Relaxed surfaces of ErB2Ir3 (P6/mmm)

Miller indices refer to the conventional cell with roughly a = 5.4 Å, c = 3.1 Å. A slab's termination, or an adsorbate's site, needn't be the most stable one. Unless it was free, the lattice is the bulk crystal's, which may come from another functional.

A (11-21) slab (24 B, 12 Er and 36 Ir atoms), relaxed in r2SCAN:
72
Lattice="8.2612 0 0 0 9.3983 0 0 0 27.5547" pbc="T T F"
Ir 8.073 0 8.145
B 5.041 2.769 8.469
B 5.041 6.629 8.469
Er 4.632 0 8.616
B 0.971 1.765 8.571
B 0.971 7.633 8.571
Er 0.294 4.699 8.722
Ir 7.028 2.25 8.831
Ir 2.997 2.455 8.848
Ir 2.997 6.943 8.848
Ir 7.028 7.148 8.831
Ir 5.672 4.699 9.265
Ir 1.96 0 9.779
B 7.129 3.364 10.632
B 7.129 6.034 10.632
B 3.064 1.636 10.701
Ir 0.96 2.355 10.749
Ir 0.96 7.043 10.749
B 3.064 7.762 10.701
Er 7.051 0 10.796
Ir 5.139 2.456 10.777
Er 2.891 4.699 10.789
Ir 5.139 6.942 10.777
Ir 4.2 0 11.698
Ir 0.096 4.699 11.792
Er 1.203 0 12.696
B 5.349 1.597 12.699
Er 5.359 4.699 12.67
B 5.349 7.802 12.699
Ir 3.269 2.328 12.789
Ir 7.388 2.389 12.784
B 1.216 3.104 12.78
B 1.216 6.294 12.78
Ir 7.388 7.01 12.784
Ir 3.269 7.071 12.789
Ir 6.391 0 13.746
Ir 2.355 4.699 13.809
B 7.53 1.595 14.774
Ir 1.358 2.311 14.77
Ir 5.477 2.372 14.766
Ir 5.477 7.027 14.766
Ir 1.358 7.088 14.77
B 7.53 7.803 14.774
Er 3.387 0 14.884
B 3.397 3.103 14.856
Er 7.543 4.699 14.859
B 3.397 6.296 14.856
Ir 0.388 0 15.763
Ir 4.546 4.699 15.857
Er 5.855 0 16.766
Ir 3.607 2.243 16.778
Ir 7.786 2.344 16.806
Er 1.695 4.699 16.758
Ir 7.786 7.054 16.806
Ir 3.607 7.156 16.778
B 1.617 1.335 16.923
B 5.682 3.063 16.854
B 5.682 6.335 16.854
B 1.617 8.063 16.923
Ir 6.785 4.699 17.776
Ir 3.074 0 18.29
Ir 5.749 2.244 18.707
Ir 1.718 2.449 18.724
Ir 1.718 6.95 18.724
Ir 5.749 7.154 18.707
Er 0.191 0 18.833
Er 4.114 4.699 18.939
B 7.775 2.934 18.984
B 7.775 6.464 18.984
B 3.705 1.93 19.086
B 3.705 7.468 19.086
Ir 0.673 4.699 19.41

A (11-21) slab (12 B, 6 Er and 18 Ir atoms), relaxed in r2SCAN with the first 12 atoms held:
36
Lattice="6.2565 0 0 -0.8024 6.2048 0 0 0 26.5318" pbc="T T F"
Ir 2.7 3.072 11.732
Er 0.748 0.851 12.754
Ir 3.876 0.851 12.754
B 4.652 2.919 12.754
Ir 0.347 3.954 12.754
B 2.299 4.988 12.754
Ir 4.251 4.836 13.777
B 4.652 0.547 14.8
Er 2.299 2.615 14.8
Ir 5.427 2.615 14.8
B -0.054 4.684 14.8
Ir 1.898 5.718 14.8
Ir 5.276 6.002 8.041
B 5.533 1.802 8.507
B 1.077 5.718 8.507
Er 2.965 3.373 8.666
Ir 3.717 0.45 8.787
Ir -0.03 3.744 8.787
Ir 1.227 1.396 9.763
B 3.215 1.214 10.657
B 0.792 3.344 10.657
Ir 5.117 2.239 10.754
Er 4.63 5.268 10.751
Ir 1.565 5.362 10.754
Ir 0.305 0.347 15.812
Ir 4.14 1.272 16.768
Ir 0.73 4.269 16.768
Er 3.892 4.428 16.756
B 2.17 0.445 16.896
B 0.163 2.209 16.896
Ir 2.076 2.362 18.286
Ir 5.544 2.819 18.664
Ir 2.084 5.86 18.664
Er 0.141 0.16 18.805
B 3.934 1.525 18.987
B 1.008 4.097 18.987

A (10-11) slab (20 B, 10 Er and 30 Ir atoms), relaxed in r2SCAN:
60
Lattice="6.2565 0 0 1.5506 9.7788 0 0 0 28.2609" pbc="T T F"
Ir 3.886 7.892 8.054
B 5.708 8.762 8.141
B 2.06 3.959 8.247
Er 1.377 0.742 8.865
Er 5.431 5.542 8.868
Ir 7.468 8.08 9.011
Ir 4.69 0.807 9.1
Ir 2.434 5.716 9.115
Ir 3.647 3.164 9.186
B 5.672 2.705 9.504
B 3.231 7.618 9.912
Ir 1.139 3.556 10.153
Ir 5.193 8.496 10.4
B 7.176 9.43 10.605
B 3.228 4.564 10.723
Ir 6.273 1.528 11.54
Er 7.048 6.377 11.514
Er 3.07 1.496 11.555
Ir 5.147 3.969 11.602
Ir 3.933 6.418 11.619
Ir 2.773 8.868 11.612
B 0.858 3.391 12.337
B 4.703 8.309 12.444
Ir 2.741 4.304 12.849
Ir 6.63 9.229 12.837
B 0.726 0.439 13.251
B 4.705 5.215 13.295
Ir 1.524 2.239 14.13
Er 4.652 2.239 14.13
Ir 6.629 4.678 14.105
Er 2.299 7.128 14.13
Ir 5.427 7.128 14.13
Ir 4.225 9.578 14.156
B 2.321 4.039 15.01
B 6.15 9.041 14.966
Ir 0.306 0.173 15.412
Ir 4.224 5.027 15.424
B 6.151 5.947 15.817
B 2.189 1.086 15.924
Ir 1.825 5.388 16.649
Ir 6.921 7.838 16.642
Ir 4.157 0.508 16.659
Ir 3.031 2.949 16.721
Er 6.234 2.981 16.706
Er 3.806 7.879 16.747
B 7.627 9.692 17.538
B 3.678 4.826 17.656
Ir 5.661 5.76 17.861
Ir 1.908 0.922 18.108
B 1.366 6.638 18.349
B 3.632 1.772 18.757
Ir 5.657 1.313 19.075
Ir 2.163 8.54 19.146
Ir 4.613 3.67 19.161
Ir 3.386 6.176 19.249
Er 1.67 3.736 19.396
Er 5.424 8.714 19.393
B 0.987 0.518 20.013
B 5.147 5.494 20.12
Ir 6.968 6.364 20.207

A (20-21) slab (24 B, 12 Er and 36 Ir atoms), relaxed in r2SCAN:
72
Lattice="8.2612 0 0 -3.564 10.2503 0 0 0 26.5344" pbc="T T F"
Er 4.481 10.123 7.915
B 2.684 3.206 8.293
B 0.723 9.02 8.254
B 6.777 2.28 8.741
Ir 0.681 2.903 8.684
Ir 2.689 8.074 8.694
Ir -1.257 8.336 8.681
Ir 5.478 0.492 8.783
Ir 4.629 2.988 8.804
Ir 3.794 5.71 8.776
B 4.897 7.496 8.76
Er 2.53 0.795 9.44
Er 0.435 5.882 9.448
B 4.92 4.548 10.114
B 3.068 9.612 10.129
Ir 6.91 3.785 10.42
Ir 7.788 1.254 10.54
Ir 2.756 3.914 10.506
Ir 5.982 6.425 10.476
Ir 0.955 8.923 10.517
Ir 5.087 8.93 10.555
B 0.766 3.111 10.698
B -1.076 8.257 10.704
Er 2.918 6.77 11.339
Er 4.722 1.651 11.451
B 0.656 0.222 12.019
B -1.14 5.323 11.973
Ir 1.797 2.077 12.343
Ir 0.887 4.621 12.347
Ir 5.051 4.639 12.332
Ir -0.044 7.168 12.333
Ir -0.898 9.731 12.348
Ir 3.237 9.732 12.347
B 2.991 3.907 12.617
B 1.184 9.034 12.626
Er 7.089 2.497 13.233
Er 5.221 7.528 13.302
B 2.864 0.991 13.908
B 1.057 6.117 13.917
Ir 0.811 0.293 14.187
Ir 4.946 0.294 14.187
Ir 4.093 2.856 14.201
Ir -1.002 5.386 14.202
Ir 3.162 5.404 14.188
Ir 2.251 7.948 14.191
B 3.393 9.803 14.515
B 5.188 4.701 14.561
Er -0.673 8.373 15.083
Er 1.13 3.254 15.196
B 5.124 1.768 15.83
B 3.283 6.914 15.837
Ir 3.094 1.102 16.017
Ir 7.223 1.094 15.98
Ir 1.293 6.111 16.029
Ir 4.522 8.771 15.994
Ir 6.328 3.6 16.058
Ir 5.4 6.24 16.114
B 0.981 0.412 16.405
B -0.872 5.477 16.421
Er 3.613 4.143 17.087
Er 1.518 9.23 17.094
Ir -0.58 7.037 17.731
Ir 1.36 1.95 17.84
B -0.849 2.529 17.774
Ir 0.255 4.315 17.759
B 5.533 7.745 17.793
Ir -1.429 9.533 17.752
Ir 5.306 1.689 17.853
Ir 3.367 7.122 17.85
B 1.365 6.819 18.241
B 3.325 1.005 18.28
Er 4.265 10.152 18.619

A (10-10) slab (6 B, 3 Er and 9 Ir atoms), relaxed in r2SCAN with the first 6 atoms held:
18
Lattice="3.1147 0 0 0 5.4261 0 0 0 27.811" pbc="T T F"
Ir 1.557 0 12.339
Er 0 2.713 12.339
B 0 0 13.906
Ir 1.557 1.357 14.689
Ir 1.557 4.07 14.689
B 0 2.713 15.472
Ir 1.557 2.713 7.576
Er 0 0 7.892
B 0 2.713 8.921
Ir 1.557 1.377 10.012
Ir 1.557 4.049 10.012
B 0 0 10.715
Er 0 0 16.955
Ir 1.557 2.713 17.048
B 0 2.713 18.625
Ir 1.557 1.33 19.357
Ir 1.557 4.096 19.357
B 0 0 19.67

A (30-31) slab (32 B, 16 Er and 48 Ir atoms), relaxed in r2SCAN:
96
Lattice="10.8053 0 0 -2.7248 10.5046 0 0 0 26.4751" pbc="T T F"
Ir -0.614 8.229 7.699
B 5.381 4.708 8.243
B 8.243 7.708 8.301
B 4.297 9.06 8.322
Ir 7.119 3.281 8.414
Er 2.422 0.542 8.5
Er 1.113 5.994 8.532
Ir 8.252 0.872 8.641
Ir 6.959 6.014 8.564
Ir 6.268 8.649 8.583
B 9.047 2.814 8.796
Ir 3.702 3.765 9.024
Ir 2.41 9.016 9.049
B 1.658 3.265 9.365
B 8.406 4.659 9.418
B 0.308 8.482 9.444
Er 4.173 6.662 9.627
B 6.961 10.233 9.684
Er 5.358 1.357 9.829
Ir 0.115 1.478 9.782
Ir -0.373 3.967 9.82
Ir -1.312 6.618 9.782
Ir -1.975 9.2 9.834
Ir 6.157 4.41 10.524
Ir 4.801 9.71 10.555
Ir 2.639 2.098 11.043
B 4.147 3.86 11.007
B 1.367 0.369 11.097
Ir 2.085 4.746 11.106
B 0.073 5.626 11.132
Ir 1.361 7.383 11.117
B 2.765 9.15 11.059
Ir 0.622 9.958 11.084
Er 6.72 7.356 11.218
Er 8.02 2.111 11.267
Ir 8.857 5.025 11.843
Ir 7.438 10.353 11.861
B 3.981 1.077 12.515
Ir 5.329 2.79 12.505
B 6.805 4.538 12.504
Ir 4.691 5.42 12.522
B 2.708 6.285 12.47
Er -1.356 7.997 12.538
Ir 3.968 8.054 12.538
Ir 6 0.171 12.576
B 5.377 9.82 12.578
Er -0.054 2.79 12.667
Ir 1.962 0.508 13.229
Ir 0.668 5.78 13.246
Er 2.684 3.498 13.808
Ir 7.436 6.117 13.899
B 5.335 6.973 13.897
Ir 6.743 8.739 13.937
Er 1.262 8.796 13.937
B 10.728 0.004 14.005
Ir 8.745 0.869 13.953
B 6.631 1.75 13.971
Ir 8.107 3.498 13.97
B -1.35 5.211 13.961
Ir 4.579 1.263 14.632
Ir 3.274 6.44 14.615
Er 5.416 4.177 15.208
B 2.557 0.662 15.343
Er 3.991 9.436 15.257
Ir 0.546 1.542 15.369
Ir -0.009 4.19 15.432
B 1.264 5.92 15.378
Ir -0.717 6.835 15.391
B 7.946 7.643 15.416
Ir -1.455 9.409 15.358
B 9.289 2.428 15.468
Ir 5.91 7.083 15.92
Ir 7.279 1.878 15.951
Er 8.078 4.931 16.646
Ir 1.881 7.592 16.641
Ir 3.004 2.321 16.656
Ir 2.516 4.81 16.693
Ir 1.218 10.175 16.694
B 3.751 6.56 16.791
Er 6.538 10.13 16.848
B -0.402 8.311 17.031
B 5.03 1.629 17.057
B 0.973 3.023 17.11
Ir 8.302 7.777 17.426
Ir 9.734 2.523 17.451
B 4.389 3.474 17.679
Ir 5.184 5.416 17.834
Er 1.517 0.294 17.943
Ir 6.478 0.275 17.911
Ir 4.443 8.143 17.892
Er 0.209 5.746 17.975
Ir 6.317 3.008 18.061
B 8.055 1.58 18.232
B 6.414 7.732 18.153
B 2.468 9.084 18.174
Ir 0.52 8.564 18.776

A (21-31) slab (28 B, 14 Er and 42 Ir atoms), relaxed in r2SCAN:
84
Lattice="6.2565 0 0 1.4965 16.4545 0 0 0 26.0802" pbc="T T F"
Ir 3.785 15.568 7.943
B 1.952 14.705 7.969
B 6.447 6.735 8.128
Ir 6.214 4.713 8.494
Er 3.126 4.041 8.554
Ir 6.653 8.681 8.621
Er 3.714 12.562 8.567
Ir 7.059 13.079 8.602
Ir 6.025 0.4 8.651
B 5.552 2.588 8.711
B 6.209 10.955 8.763
B 2.451 8.805 9.232
B 1.81 0.517 9.334
Ir 3.769 1.411 9.318
Ir 4.371 9.819 9.268
Ir 1.678 6.692 9.754
Er 4.493 6.766 9.836
Ir 1.182 2.521 9.911
Ir 1.836 10.826 9.877
Er 5.387 14.845 10.17
Ir 2.349 15.005 10.168
B 0.839 4.706 10.294
B 1.529 12.995 10.521
Ir 5.126 3.634 10.751
Ir 5.797 11.933 10.778
B 3.198 2.624 10.946
B 3.865 10.906 10.974
Ir 2.703 4.718 11.415
Ir 2.975 8.85 11.385
Er 6.136 8.864 11.499
Er 5.51 0.62 11.594
Ir 2.346 0.689 11.606
Ir 3.438 12.969 11.569
B 2.231 6.874 11.843
Ir 6.588 5.815 12.12
B 3.152 15.099 12.149
B 4.638 4.856 12.441
Ir 7.403 14.145 12.4
B 5.466 13.1 12.627
Ir 4.191 6.932 12.884
Er 0.748 2.859 13.04
Ir 3.876 2.859 13.04
Er 1.496 11.087 13.04
Ir 4.625 11.087 13.04
Ir 5.058 15.241 13.197
B 3.783 9.073 13.453
B 3.115 0.863 13.639
Ir 1.847 8.028 13.681
B 6.097 7.074 13.931
Ir 2.661 16.358 13.96
B 7.018 15.299 14.237
Ir 5.407 5.03 14.474
Er 2.243 5.098 14.486
Ir 5.811 9.204 14.511
Er 3.113 13.309 14.581
Ir 5.05 1 14.665
Ir 6.274 13.324 14.695
B 4.555 3.095 15.135
B 5.384 11.267 15.106
Ir 2.627 2.085 15.33
Ir 3.453 10.24 15.302
B 1.464 9.178 15.559
B 0.657 1.013 15.786
Ir 6.9 7.168 15.912
Er 3.863 7.328 15.91
Ir 0.314 3.197 16.169
Ir 1.157 11.347 16.204
Er 4.756 15.407 16.244
Ir 7.572 15.481 16.326
B 5.943 5.202 16.747
Ir 3.984 4.307 16.762
Ir 4.878 12.354 16.812
B 6.798 13.368 16.849
B 3.04 11.218 17.317
B 2.201 3.13 17.369
Ir 1.728 5.319 17.429
Er 4.627 1.677 17.527
Ir 2.19 9.094 17.478
Er 5.536 9.611 17.513
Ir 2.596 13.492 17.459
Ir 1.539 1.006 17.586
B 2.802 15.439 17.953
Ir 5.464 6.605 18.137
B 1.041 7.468 18.112
